Relaxed crystal structures

Sc4TeSe5 (Fdd2), relaxed in r2SCAN+rVV10:
{"group": "Fdd2", "cell": {"a": 11.172, "b": 23.108, "c": 7.695}, "sites": [["Sc", "16b", 0.0001, 0.0847, 0.9906], ["Sc", "16b", 0.008, 0.251, -0.01], ["Te", "8a", 0, 0, 0.2671], ["Se", "8a", 0, 0, 0.7487], ["Se", "16b", 0.7423, 0.0818, 0.4944], ["Se", "16b", 0.7413, 0.9185, 0.4873]]}

Sc2TeSe2 (Fdd2), relaxed in r2SCAN+rVV10:
{"group": "Fdd2", "cell": {"a": 8.002, "b": 10.853, "c": 23.689}, "sites": [["Sc", "8a", 0, 0, 0.085], ["Sc", "8a", 0, 0, 0.9229], ["Sc", "8a", 0, 0, 0.2475], ["Sc", "8a", 0, 0, 0.7458], ["Te", "16b", 0.9992, 0.2653, 0.0848], ["Se", "16b", 0.2356, 0.0012, 0.0026], ["Se", "16b", -0.0097, 0.2484, 0.9198]]}

Sc2TeSe2 (Imm2), relaxed in r2SCAN+rVV10:
{"group": "Imm2", "cell": {"a": 3.863, "b": 5.645, "c": 11.785}, "sites": [["Sc", "2a", 0, 0, 0.658], ["Sc", "2a", 0, 0, 0.3362], ["Se", "2b", 0, 0.5, -0.0082], ["Te", "2b", 0, 0.5, 0.6537], ["Se", "2b", 0, 0.5, 0.314]]}

Sc2Te2Se (Imm2), relaxed in r2SCAN+rVV10:
{"group": "Imm2", "cell": {"a": 4.018, "b": 5.633, "c": 12.447}, "sites": [["Sc", "2a", 0, 0, 0.665], ["Sc", "2a", 0, 0, 0.3278], ["Te", "2b", 0, 0.5, 0.9913], ["Te", "2b", 0, 0.5, 0.6596], ["Se", "2b", 0, 0.5, 0.3076]]}

Sc2TeSe2 (C2), relaxed in r2SCAN+rVV10:
{"group": "C2", "cell": {"a": 6.736, "b": 11.827, "c": 6.744, "beta": 107.43}, "sites": [["Sc", "2a", 0, 0.507, 0], ["Sc", "2b", 0, -0.0022, 0.5], ["Sc", "2b", 0, 0.3259, 0.5], ["Sc", "2b", 0, 0.6509, 0.5], ["Te", "4c", 0.2583, 0.325, 0.229], ["Se", "4c", 0.2662, 0.9906, 0.2615], ["Se", "4c", 0.2571, 0.656, 0.2615]]}

Sc2Te2Se (R-3m), relaxed in r2SCAN+rVV10:
{"group": "R-3m", "cell": {"a": 3.995, "c": 29.795}, "sites": [["Se", "3a", 0, 0, 0], ["Sc", "6c", 0, 0, 0.3904], ["Te", "6c", 0, 0, 0.222]]}

Sc2TeSe2 (R-3m), relaxed in r2SCAN+rVV10:
{"group": "R-3m", "cell": {"a": 3.925, "c": 57.92}, "sites": [["Te", "6c", 0, 0, 0.3618], ["Sc", "6c", 0, 0, 0.057], ["Se", "6c", 0, 0, 0.2467], ["Sc", "6c", 0, 0, 0.4504], ["Se", "6c", 0, 0, 0.1394]]}

GeOsSe (Pmn21), relaxed in r2SCAN:
{"group": "Pmn2_1", "cell": {"a": 3.048, "b": 5.507, "c": 6.253}, "sites": [["Os", "2a", 0, 0.74, 0], ["Ge", "2a", 0, 0.9345, 0.3466], ["Se", "2a", 0, 0.5796, 0.6208]]}

GeIrSe (P21/c), relaxed in r2SCAN:
{"group": "P2_1/c", "cell": {"a": 6.144, "b": 6.13, "c": 6.21, "beta": 112.46}, "sites": [["Ir", "4e", 0.2744, -0.0034, 0.2964], ["Se", "4e", 0.3399, 0.3757, 0.1922], ["Ge", "4e", 0.1405, 0.6371, 0.3839]]}

GeOsSe (Pca21), relaxed in r2SCAN+rVV10:
{"group": "Pca2_1", "cell": {"a": 5.848, "b": 6.307, "c": 5.652}, "sites": [["Os", "4a", 1.059, 0.2646, 0], ["Ge", "4a", 0.5729, 0.9089, 0.6055], ["Se", "4a", 0.35, 0.6419, 0.3755]]}
